Relaxed structures from a DFT study of these cases:
- an O vacancy with added H near the interface of amorphous Al2O3 on amorphous InGaZn4O7
- an O vacancy near the interface of amorphous Al2O3 on amorphous InGaZn4O7

They can include metastable forms and reference structures, such as a clean host or a free molecule. Learned potentials proposed many of the starting structures, and made any amorphous part.

A periodic cell (Al52Ga11HIn11O154Zn44, charge +3), relaxed in r2SCAN:
273
Lattice="11 0 0 0 11 0 0 0 25.5228" pbc="T T T"
Al 3.621 1.349 0.034
Zn 3.547 4.366 0.071
Zn 0.558 1.329 0.203
O 5.509 3.898 0.198
O 8.565 7.755 0.18
Al 10.681 4.573 0.362
Zn 2.265 6.939 0.36
Zn 5.097 8.644 0.38
Ga 6.649 0.498 0.513
Zn 10.52 7.902 0.461
O 7.001 9.725 0.581
In 7.567 5.826 0.68
O 3.211 8.824 0.785
Zn 8.62 2.323 1.415
O 6.019 7.203 1.439
O 2.992 5.588 1.458
O 3.93 1.901 1.695
O 10.429 1.572 1.837
O 6.869 1.368 2.124
O 7.767 3.988 2.085
O 0.873 7.601 2.113
In 7.746 8.457 2.126
O 10.852 4.469 2.162
In 5.713 3.197 2.27
Zn 4.47 6.516 2.374
Zn 1.353 5.703 2.588
O 8.711 6.616 2.6
Zn 2.378 8.877 2.608
Zn 10.685 10.896 2.747
Ga 3.057 0.96 3.03
O 9.543 9.361 2.978
O 1.673 10.679 3.006
Zn 0.343 2.777 3.179
O 4.905 4.886 3.33
Zn 10.485 7.671 3.527
In 8.963 4.818 3.645
O 3.804 7.9 3.63
O 6.96 9.575 3.682
Zn 6.325 0.599 3.829
O 4.401 10.976 3.809
O 2.161 2.401 3.87
O 5.454 2.496 4.402
Zn 5.249 8.974 4.434
O 1.966 5.453 4.46
In 3.468 3.853 4.628
Ga 8.671 10.012 4.619
O 10.225 3.372 4.744
O 10.315 0.174 4.787
Zn 5.77 5.78 4.832
O 0.976 8.403 4.862
Zn 1.118 10.358 5.005
O 9.974 6.337 5.069
Zn 2.643 7.28 5.088
O 7.585 5.017 5.288
O 7.676 0.437 5.357
O 6.395 7.4 5.595
Zn 4.311 0.577 5.665
In 0.399 4.849 5.766
Zn 9.425 1.578 5.87
Ga 8.179 6.88 5.909
O 8.959 8.677 5.869
O 4.662 4.676 6.093
O 2.44 0.225 6.158
In 6.457 3.263 6.156
O 4.993 9.759 6.22
In 10.827 8.016 6.598
O 1.83 3.576 6.712
Zn 1.454 1.681 6.779
O 3.312 7.659 6.861
Zn 6.627 10.769 6.873
O 5.415 1.459 7.054
O 8.216 2.466 7.13
Zn 5.372 8.117 7.225
Zn 2.917 9.586 7.325
O 0.603 6.19 7.449
O 10.745 1.456 7.588
O 0.928 9.328 7.714
O 8.723 6.875 7.756
Zn 4.677 5.122 7.967
O 6.253 4.03 8.222
Zn 2.352 6.814 8.268
O 6.732 9.603 8.413
Zn 4.222 1.185 8.544
Zn 9.733 2.862 8.468
Ga 1.986 3.782 8.561
O 5.613 6.75 8.573
Zn 0.133 10.824 8.59
Zn 6.979 2.295 8.698
Zn 7.312 5.637 8.728
Zn 10.297 5.775 8.919
O 3.863 10.295 8.935
O 2.622 2.125 9.044
In 8.301 8.472 9.126
O 8.841 4.512 9.215
O 3.141 5.072 9.168
O 0.413 4.005 9.458
O 9.505 10.12 9.6
O 5.694 1.422 9.915
O 2.491 7.547 10.011
Zn 5.664 10.223 10.025
O 8.595 2.073 10.071
O 10.468 7.115 10.334
O 1.132 10.887 10.319
Zn 5.574 7.278 10.421
O 7.568 7.058 10.487
In 2.843 9.563 10.634
Ga 8.528 0.344 10.673
Ga 8.476 3.794 10.895
In 2.147 1.621 11.01
Zn 3.523 5.185 11.149
Ga 1.099 7.172 11.107
O 4.763 8.834 11.265
Zn 10.709 9.822 11.267
O 7.136 10.397 11.293
Ga 5.503 2.481 11.365
O 6.732 3.868 11.435
Zn 0.435 4.332 11.39
O 3.496 0.285 11.839
O 3.856 3.301 11.763
O 9.631 4.878 11.839
Zn 9.021 6.924 11.83
O 4.958 6.156 12.035
O 9.676 0.325 12.124
O 1.278 8.742 12.09
O 0.728 2.574 12.188
O 1.687 5.692 12.212
O 9.383 8.735 12.557
Zn 6.539 5.327 12.76
Ga 10.184 1.788 12.997
Zn 4.83 7.891 12.972
Zn 7.738 9.681 12.975
O 5.731 1.589 13.124
H 2.29 8.017 13.08
O 8.7 2.861 13.316
Al 4.167 0.549 13.415
O 8.076 6.155 13.668
Zn 10.938 8.892 13.67
Zn 4.425 3.278 13.771
Zn 9.483 4.761 13.814
O 2.783 7.586 13.851
Al 1.396 5.989 14.065
O 6.388 8.351 14.087
O 3.265 1.829 14.177
Ga 7.149 2.375 14.195
Zn 1.53 2.607 14.213
O 10.991 7.037 14.162
O 6.16 4.041 14.307
O 0.389 4.375 14.317
O 4.217 9.992 14.364
O 0.04 1.412 14.528
O 7.207 10.697 14.608
O 1.253 9.833 14.797
Al 7.576 7.291 14.973
Al 2.801 9.012 15.014
Al 5.816 9.759 15.268
Al 0.326 0.117 15.628
O 7.829 1.904 15.877
O 1.434 5.974 15.947
Al 10.763 6.985 15.928
O 9.026 7.88 15.892
Al 8.1 0.192 16.027
Al 5.953 4.719 16.021
O 4.184 5.409 15.957
O 9.692 10.466 15.956
O 1.958 3.253 16.11
O 6.662 6.368 16.139
Al 0.453 4.406 16.186
O 4.949 3.057 16.315
O 9.94 5.498 16.419
O 5.344 0.08 16.577
Al 3.465 3.924 16.625
O 3.104 8.29 16.56
O 6.418 8.859 16.684
O 7.447 4.151 16.965
O 0.27 8.306 17.042
Al 9.673 9.073 17.039
O 0.907 0.61 17.111
Al 4.932 1.608 17.343
O 10.846 3.236 17.323
Al 3.407 6.389 17.398
Al 1.438 2.167 17.567
Al 7.808 2.523 17.585
Al 8.593 5.342 17.559
Al 6.369 7.404 17.764
O 7.708 10.984 17.758
O 3.263 1.614 17.91
Al 1.862 8.613 17.867
Al 6.089 10.165 18
O 3.072 4.667 18.119
O 6.242 2.304 18.402
O 4.979 6.463 18.353
O 7.762 6.583 18.505
O 2.358 7.133 18.613
O 9.083 1.93 18.698
O 9.465 9.483 18.715
O 2.212 10.031 18.809
Al 10.408 3.193 19.091
O 9.18 4.56 19.07
O 5.883 8.76 19.058
O 5.061 0.184 19.249
Al 9.022 0.209 19.235
Al 3.248 0.4 19.225
O 1.313 2.815 19.227
Al 2.54 4.115 19.743
Al 5.782 3.127 19.87
O 6.466 4.729 20.067
O 1.072 5.29 20.078
Al 5.16 5.939 20.063
O 0.709 8.416 20.105
Al 9.98 8.518 20.081
O 4.016 3.068 20.214
Al 8.183 5.62 20.155
O 10.675 0.289 20.275
Al 1.969 6.942 20.343
O 9.298 7.006 20.444
Al 1.176 10.143 20.436
O 7.791 10.942 20.524
Al 4.987 8.636 20.59
O 3.555 5.555 20.659
O 2.461 0.381 20.804
Al 6.106 0.355 20.825
O 10.457 3.076 20.949
O 3.267 8.32 20.972
O 5.978 2.059 21.247
O 5.822 7.157 21.177
Al 0.5 4.403 21.464
O 9.483 9.2 21.633
O 5.301 10.004 21.622
Al 10.741 1.474 21.675
Al 4.33 2.59 21.945
O 2.144 3.808 22.014
O 8.38 5.539 22.017
O 1.804 6.635 22.149
Al 9.011 7.299 22.191
Al 8.412 10.519 22.23
O 0.938 10.053 22.363
O 9.237 1.155 22.538
Al 3.271 5.338 22.542
Al 2.345 0.301 22.594
O 3.971 1.108 22.801
Al 2.945 8.066 22.759
O 1.078 1.629 22.918
O 4.707 4.083 22.852
O 6.852 0.293 23.021
O 10.756 4.821 23.014
O 7.618 7.929 23.008
Al 5.961 7.216 23.095
O 4.195 6.83 23.163
O 10.423 7.5 23.27
O 7.532 3.383 23.421
Al 8.924 4.589 23.372
Al 10.613 9.312 23.404
Al 5.079 10.551 23.391
O 3.252 9.826 23.487
Al 7.891 1.663 23.567
Al 0.795 6.361 23.682
Al 1.637 3.267 23.773
O 8.97 9.949 23.896
Al 6.033 4.225 24.04
O 2.266 5.085 24.103
O 5.745 8.867 24.088
O 6.538 5.884 24.22
O 1.92 7.857 24.24
Al 7.705 8.89 24.553
O 3.035 2.732 24.726
Al 2.121 9.561 25.026
O 5.05 0.406 25.098
O 0.405 3.158 25.121
O 0.296 9.539 25.113
O 9.062 4.722 25.157
O 8.022 1.477 25.291
O 2.178 0.318 25.503
O 0.336 6.146 25.453

A periodic cell (Al52Ga11HIn11O154Zn44, charge +3), relaxed in r2SCAN:
273
Lattice="11 0 0 0 11 0 0 0 25.5228" pbc="T T T"
Al 3.608 1.362 0.012
Zn 3.528 4.381 0.071
Zn 0.543 1.35 0.208
O 5.494 3.92 0.203
O 8.546 7.766 0.178
Al 10.658 4.589 0.363
Zn 2.226 6.963 0.381
Zn 5.077 8.65 0.374
Ga 6.622 0.498 0.517
Zn 10.494 7.906 0.488
O 6.971 9.724 0.579
In 7.548 5.832 0.689
O 3.193 8.848 0.785
Zn 8.602 2.312 1.407
O 6 7.211 1.434
O 2.976 5.602 1.452
O 3.927 1.888 1.675
O 10.414 1.568 1.835
O 6.862 1.363 2.121
O 7.758 3.985 2.076
O 0.871 7.601 2.114
In 7.733 8.464 2.133
O 10.841 4.477 2.16
In 5.704 3.2 2.278
Zn 4.456 6.519 2.38
Zn 1.351 5.696 2.603
O 8.695 6.614 2.589
Zn 2.372 8.885 2.624
Zn 10.673 10.899 2.769
Ga 3.056 0.965 3.025
O 9.535 9.352 2.993
O 1.665 10.687 3.007
Zn 0.341 2.778 3.174
O 4.883 4.888 3.333
Zn 10.487 7.671 3.536
In 8.96 4.814 3.635
O 3.797 7.905 3.634
O 6.958 9.575 3.697
Zn 6.327 0.612 3.847
O 2.168 2.417 3.84
O 4.397 10.982 3.806
O 5.483 2.506 4.385
Zn 5.253 8.96 4.445
O 1.962 5.456 4.469
Ga 8.668 9.996 4.65
O 10.219 3.367 4.729
In 3.458 3.848 4.658
O 10.309 0.158 4.804
Zn 5.771 5.764 4.826
O 0.973 8.399 4.863
Zn 1.112 10.357 5.026
O 9.977 6.331 5.07
Zn 2.643 7.28 5.102
O 7.588 5.007 5.278
O 7.686 0.438 5.37
O 6.391 7.382 5.605
Zn 4.29 0.549 5.664
In 0.391 4.827 5.766
Zn 9.45 1.582 5.892
Ga 8.168 6.841 5.932
O 8.944 8.657 5.91
O 4.685 4.658 6.101
O 2.431 0.199 6.187
In 6.471 3.249 6.17
O 4.994 9.745 6.224
In 10.825 7.965 6.595
O 1.844 3.568 6.681
Zn 1.517 1.66 6.921
O 3.317 7.645 6.874
Zn 6.62 10.777 6.871
O 5.413 1.456 7.006
O 8.255 2.497 7.144
Zn 5.374 8.107 7.239
Zn 2.925 9.571 7.356
O 0.602 6.145 7.472
O 10.746 1.451 7.602
O 0.932 9.262 7.719
O 8.734 6.798 7.77
Zn 4.738 5.165 7.959
O 6.287 4.033 8.241
Zn 2.33 6.848 8.297
O 6.731 9.61 8.405
Zn 4.267 1.162 8.522
Zn 9.769 2.85 8.547
Ga 2.025 3.825 8.522
Zn 0.114 10.78 8.534
O 5.659 6.77 8.609
Zn 7.074 2.33 8.737
O 2.646 2.126 8.928
Zn 7.358 5.573 8.87
Zn 10.323 5.718 8.977
O 3.89 10.283 8.955
O 3.175 5.103 9.12
In 8.282 8.441 9.053
O 8.892 4.452 9.403
O 0.489 3.957 9.504
O 9.513 10.051 9.585
O 5.737 1.41 9.864
Zn 5.684 10.212 10.035
O 8.635 2.011 10.105
O 2.568 7.538 10.052
O 1.176 10.902 10.205
O 10.566 7.064 10.366
O 7.594 7.053 10.477
Zn 5.59 7.317 10.457
Ga 8.58 0.285 10.705
In 2.868 9.573 10.681
In 2.112 1.642 10.893
Ga 8.556 3.659 11.127
Zn 3.542 5.26 11.082
Ga 1.188 7.187 11.185
Zn 10.776 9.777 11.162
Ga 5.532 2.499 11.277
O 4.785 8.849 11.333
O 7.149 10.396 11.305
O 6.747 3.891 11.412
Zn 0.493 4.359 11.438
O 3.864 3.322 11.627
O 3.442 0.348 11.828
Zn 9.07 6.933 11.756
O 9.701 4.895 11.962
O 5.005 6.121 12.035
O 1.221 8.814 12.043
O 9.811 0.223 12.09
O 0.78 2.567 12.196
O 1.779 5.692 12.217
Zn 6.637 5.365 12.729
O 9.315 8.646 12.669
O 5.726 1.604 13.029
Ga 10.247 1.718 12.959
O 8.647 2.657 13.005
Zn 4.658 7.809 13.025
Zn 7.652 9.597 12.966
Al 4.194 0.565 13.364
Zn 4.445 3.426 13.51
Zn 10.957 8.859 13.625
O 8.093 6.167 13.736
Zn 9.823 5.245 13.887
O 2.932 7.443 13.983
Ga 7.175 2.337 14.075
Al 1.673 6.118 14.108
O 6.351 8.358 14.087
O 3.387 1.921 14.189
Zn 1.576 2.642 14.212
O 0.113 6.99 14.231
O 6.162 3.997 14.295
O 4.199 10.029 14.337
O 0.624 4.454 14.368
O 0.078 1.439 14.529
O 7.14 10.731 14.594
O 1.244 9.801 14.789
Al 2.803 8.943 14.933
Al 7.614 7.384 14.964
Al 5.782 9.742 15.27
H 4.197 2.156 15.425
Al 0.336 0.104 15.603
O 7.873 1.942 15.78
Al 6.072 4.837 15.905
O 9.102 7.867 15.895
O 9.675 10.484 15.927
Al 8.092 0.22 15.97
O 4.295 5.176 16.027
Al 10.872 7.01 16.001
O 1.59 6.005 16.11
O 6.653 6.46 16.095
O 4.749 2.586 16.186
O 2 3.195 16.176
Al 0.572 4.418 16.226
O 10.026 5.508 16.413
O 3.136 8.352 16.555
O 5.261 10.945 16.635
O 6.578 8.881 16.678
Al 3.523 3.766 16.756
O 7.455 4.178 16.899
Al 9.694 9.099 17.018
O 0.872 0.585 17.116
O 0.302 8.359 17.083
O 10.863 3.262 17.334
Al 3.311 6.326 17.372
Al 7.766 2.507 17.517
Al 8.634 5.351 17.531
Al 4.895 1.393 17.55
Al 1.391 2.137 17.613
O 7.668 0.133 17.722
Al 6.35 7.408 17.733
Al 1.927 8.659 17.849
O 3.204 1.604 18.011
Al 6.154 10.134 17.989
O 3.094 4.62 18.178
O 6.16 2.435 18.323
O 4.933 6.491 18.312
O 7.743 6.575 18.454
O 2.341 7.154 18.614
O 9.047 1.992 18.683
O 9.412 9.534 18.683
O 2.205 10.036 18.868
O 5.851 8.773 19.041
Al 10.386 3.233 19.095
O 9.18 4.604 19.059
O 5.071 0.269 19.215
Al 9.021 0.27 19.218
Al 3.213 0.399 19.314
O 1.271 2.814 19.27
Al 2.507 4.107 19.81
Al 5.754 3.172 19.859
O 6.436 4.771 20.047
Al 5.117 5.97 20.025
O 1.034 5.313 20.072
Al 8.149 5.65 20.127
O 0.66 8.43 20.141
Al 9.934 8.561 20.055
O 3.996 3.063 20.245
O 10.654 0.318 20.273
Al 1.924 6.967 20.336
O 9.228 7.059 20.41
Al 1.141 10.144 20.48
O 7.789 10.968 20.497
Al 4.953 8.648 20.578
O 3.534 5.565 20.663
O 2.42 0.387 20.863
Al 6.131 0.393 20.882
O 10.407 3.111 20.958
O 3.236 8.336 20.972
O 5.994 2.108 21.23
O 5.791 7.177 21.156
Al 0.452 4.441 21.465
O 9.457 9.222 21.621
O 5.255 10.037 21.582
Al 10.723 1.51 21.674
Al 4.348 2.601 21.961
O 2.103 3.843 21.989
O 8.376 5.558 21.992
O 1.778 6.652 22.147
Al 8.99 7.325 22.169
Al 8.413 10.541 22.216
O 0.895 10.083 22.4
O 9.22 1.175 22.535
Al 3.248 5.356 22.536
Al 2.311 0.326 22.644
O 3.965 1.121 22.803
Al 2.922 8.073 22.758
O 6.824 0.321 22.946
O 1.053 1.667 22.92
O 4.687 4.099 22.861
O 10.73 4.846 23.023
O 7.597 7.941 22.997
Al 5.942 7.226 23.08
O 4.176 6.843 23.158
O 10.396 7.518 23.259
O 7.508 3.404 23.416
Al 8.894 4.62 23.367
Al 10.584 9.323 23.43
Al 5.045 10.553 23.378
O 3.232 9.832 23.48
Al 7.866 1.684 23.552
Al 0.771 6.381 23.684
Al 1.614 3.297 23.769
O 8.936 9.968 23.891
Al 6.014 4.245 24.047
O 2.243 5.098 24.094
O 5.723 8.886 24.07
O 6.528 5.902 24.209
O 1.9 7.868 24.242
Al 7.683 8.892 24.55
O 3.02 2.752 24.714
Al 2.096 9.566 25.026
O 5.038 0.415 25.075
O 0.391 3.177 25.125
O 0.27 9.539 25.134
O 9.04 4.738 25.154
O 7.984 1.477 25.273
O 2.156 0.339 25.437
O 0.311 6.163 25.451

A periodic cell (Al52Ga11HIn11O154Zn44, charge +3), relaxed in r2SCAN:
273
Lattice="11 0 0 0 11 0 0 0 25.5228" pbc="T T T"
Al 3.621 1.347 0.036
Zn 3.545 4.363 0.073
Zn 0.559 1.328 0.209
O 5.508 3.898 0.201
O 8.564 7.755 0.185
Al 10.68 4.573 0.363
Zn 2.267 6.936 0.359
Zn 5.096 8.646 0.381
Ga 6.65 0.499 0.514
Zn 10.52 7.901 0.46
O 7.001 9.726 0.585
In 7.566 5.828 0.681
O 3.21 8.822 0.787
Zn 8.621 2.328 1.417
O 6.02 7.204 1.441
O 2.99 5.586 1.462
O 3.93 1.902 1.696
O 10.428 1.575 1.844
O 6.868 1.372 2.126
O 7.765 3.994 2.09
O 0.87 7.602 2.114
In 7.745 8.461 2.131
O 10.849 4.471 2.164
In 5.711 3.199 2.274
Zn 4.47 6.518 2.374
Zn 1.351 5.705 2.591
O 8.716 6.624 2.611
Zn 2.373 8.879 2.607
Zn 10.682 10.903 2.76
Ga 3.054 0.963 3.031
O 9.539 9.368 2.99
O 1.669 10.682 3.011
Zn 0.342 2.783 3.184
O 4.907 4.89 3.336
Zn 10.48 7.672 3.526
O 3.803 7.902 3.627
In 8.963 4.822 3.65
O 6.957 9.575 3.691
Zn 6.327 0.598 3.827
O 4.402 10.979 3.805
O 2.162 2.408 3.869
O 5.448 2.497 4.41
Zn 5.237 8.986 4.435
O 1.962 5.454 4.466
In 3.468 3.857 4.631
Ga 8.668 10.015 4.631
O 10.312 0.179 4.802
O 10.226 3.378 4.75
Zn 5.767 5.788 4.839
O 0.976 8.405 4.859
Zn 1.118 10.361 5.015
O 9.971 6.341 5.081
Zn 2.642 7.28 5.084
O 7.583 5.02 5.292
O 7.671 0.442 5.364
O 6.397 7.405 5.608
Zn 4.313 0.604 5.656
In 0.396 4.853 5.777
Zn 9.423 1.579 5.887
Ga 8.181 6.882 5.919
O 8.957 8.684 5.885
O 2.445 0.246 6.149
O 4.659 4.682 6.099
In 6.457 3.271 6.162
O 4.972 9.768 6.221
In 10.832 8.025 6.597
O 1.822 3.575 6.729
Zn 1.438 1.679 6.785
O 3.32 7.659 6.854
Zn 6.61 10.779 6.871
O 5.412 1.472 7.06
O 8.221 2.48 7.14
Zn 5.378 8.121 7.232
Zn 2.936 9.598 7.301
O 0.596 6.201 7.457
O 10.743 1.456 7.62
O 0.937 9.359 7.686
O 8.722 6.877 7.768
Zn 4.678 5.135 7.973
O 6.251 4.038 8.227
Zn 2.357 6.802 8.249
O 6.711 9.597 8.398
Zn 9.734 2.877 8.486
Zn 4.222 1.21 8.553
Ga 1.979 3.772 8.578
O 5.612 6.758 8.595
Zn 0.13 10.815 8.613
Zn 6.984 2.312 8.711
Zn 7.309 5.642 8.744
Zn 10.29 5.795 8.936
O 3.869 10.312 8.924
O 2.596 2.104 9.068
In 8.284 8.485 9.117
O 8.839 4.525 9.243
O 3.138 5.067 9.173
O 0.406 4.022 9.467
O 9.483 10.136 9.596
O 5.702 1.422 9.92
O 2.473 7.578 9.973
Zn 5.656 10.214 10.02
O 8.593 2.085 10.084
O 10.489 7.158 10.349
O 1.109 10.808 10.38
O 7.582 7.075 10.495
Zn 5.586 7.277 10.454
In 2.877 9.557 10.611
Ga 8.508 0.359 10.681
Ga 8.485 3.8 10.927
In 2.135 1.586 11.032
Ga 1.132 7.121 11.088
Zn 3.54 5.143 11.154
O 4.758 8.818 11.293
Zn 10.64 9.816 11.29
O 7.132 10.373 11.274
Ga 5.509 2.473 11.378
Zn 0.452 4.326 11.409
O 6.737 3.863 11.453
O 3.501 0.267 11.84
O 3.856 3.272 11.77
O 9.652 4.898 11.847
Zn 9.032 6.917 11.828
O 4.962 6.13 12.027
O 9.649 0.34 12.136
O 0.719 2.56 12.18
O 1.717 5.681 12.189
O 1.348 8.677 12.155
O 9.39 8.749 12.544
Zn 6.548 5.337 12.773
H 1.977 8.277 12.88
Ga 10.18 1.794 13.011
Zn 4.672 7.823 13.017
Zn 7.662 9.619 12.955
O 5.739 1.578 13.133
O 8.714 2.891 13.314
Al 4.164 0.529 13.424
O 8.093 6.166 13.667
Zn 4.426 3.259 13.789
Zn 9.55 4.814 13.831
Zn 10.834 8.905 13.768
O 2.784 7.543 13.882
Al 1.512 6.091 14.082
O 6.352 8.314 14.067
O 3.256 1.814 14.169
Ga 7.16 2.396 14.185
Zn 1.537 2.634 14.209
O 0.018 7.039 14.174
O 6.158 4.042 14.306
O 0.459 4.41 14.313
O 4.197 9.975 14.369
O 0.054 1.419 14.53
O 7.199 10.647 14.6
O 1.237 9.814 14.793
Al 7.561 7.29 14.973
Al 2.786 8.95 15
Al 5.796 9.728 15.258
Al 0.337 0.12 15.628
O 7.828 1.883 15.856
Al 10.78 6.975 15.94
O 9.029 7.884 15.876
O 9.697 10.459 15.936
Al 8.091 0.169 16.004
Al 5.955 4.707 16.024
O 4.188 5.391 15.964
O 1.454 5.993 15.991
O 1.974 3.246 16.116
O 6.67 6.351 16.14
Al 0.484 4.414 16.18
O 4.957 3.039 16.313
O 9.94 5.488 16.395
O 5.345 0.064 16.571
Al 3.478 3.908 16.643
O 3.103 8.294 16.579
O 6.413 8.837 16.675
O 7.454 4.131 16.957
Al 9.672 9.073 17.035
O 0.901 0.61 17.117
O 0.266 8.304 17.051
Al 4.935 1.588 17.343
O 10.862 3.249 17.32
Al 3.385 6.385 17.39
Al 8.596 5.328 17.548
Al 1.44 2.167 17.568
Al 7.81 2.499 17.57
O 7.711 10.973 17.742
Al 6.364 7.389 17.763
O 3.266 1.611 17.91
Al 1.862 8.612 17.876
Al 6.091 10.149 17.989
O 3.073 4.66 18.128
O 6.248 2.291 18.4
O 4.968 6.458 18.351
O 7.763 6.57 18.495
O 2.352 7.13 18.622
O 9.091 1.924 18.683
O 9.467 9.483 18.712
O 2.205 10.032 18.816
Al 10.413 3.193 19.086
O 9.186 4.559 19.064
O 5.891 8.753 19.057
O 5.06 0.175 19.239
Al 9.028 0.207 19.231
Al 3.246 0.398 19.226
O 1.315 2.807 19.232
Al 2.539 4.11 19.751
Al 5.785 3.121 19.865
O 6.465 4.725 20.061
O 1.069 5.286 20.083
Al 8.184 5.616 20.147
Al 5.156 5.934 20.06
O 0.707 8.414 20.114
Al 9.978 8.518 20.08
O 4.018 3.062 20.215
O 10.675 0.286 20.276
Al 1.966 6.938 20.348
O 9.29 7.009 20.439
Al 1.176 10.141 20.44
O 7.794 10.943 20.519
Al 4.99 8.631 20.588
O 3.554 5.549 20.664
Al 6.106 0.349 20.808
O 2.464 0.379 20.808
O 10.453 3.072 20.947
O 3.27 8.318 20.974
O 5.981 2.051 21.241
O 5.821 7.15 21.176
Al 0.496 4.398 21.466
O 9.481 9.199 21.634
O 5.307 10.002 21.618
Al 10.741 1.472 21.675
Al 4.338 2.584 21.944
O 2.141 3.806 22.015
O 8.383 5.535 22.013
O 1.805 6.633 22.153
Al 9.009 7.296 22.188
Al 8.411 10.519 22.23
O 0.938 10.052 22.367
O 9.238 1.153 22.54
Al 3.271 5.334 22.543
Al 2.346 0.3 22.597
O 3.975 1.105 22.804
Al 2.947 8.063 22.76
O 1.078 1.627 22.92
O 4.708 4.077 22.854
O 6.855 0.29 23.028
O 10.755 4.817 23.017
O 7.618 7.924 23.01
Al 5.961 7.212 23.095
O 4.196 6.826 23.166
O 10.422 7.497 23.268
O 7.531 3.38 23.423
Al 8.922 4.588 23.372
Al 10.612 9.309 23.403
Al 5.083 10.552 23.389
O 3.254 9.824 23.489
Al 7.893 1.661 23.571
Al 0.795 6.359 23.683
Al 1.636 3.265 23.774
O 8.97 9.946 23.897
Al 6.032 4.221 24.043
O 2.266 5.082 24.106
O 5.746 8.865 24.089
O 6.539 5.88 24.221
O 1.921 7.855 24.241
Al 7.704 8.888 24.554
O 3.034 2.729 24.728
Al 2.121 9.559 25.026
O 5.051 0.404 25.101
O 0.405 3.156 25.125
O 0.296 9.536 25.113
O 9.061 4.722 25.159
O 8.025 1.477 25.296
O 2.178 0.316 25.507
O 0.336 6.145 25.453
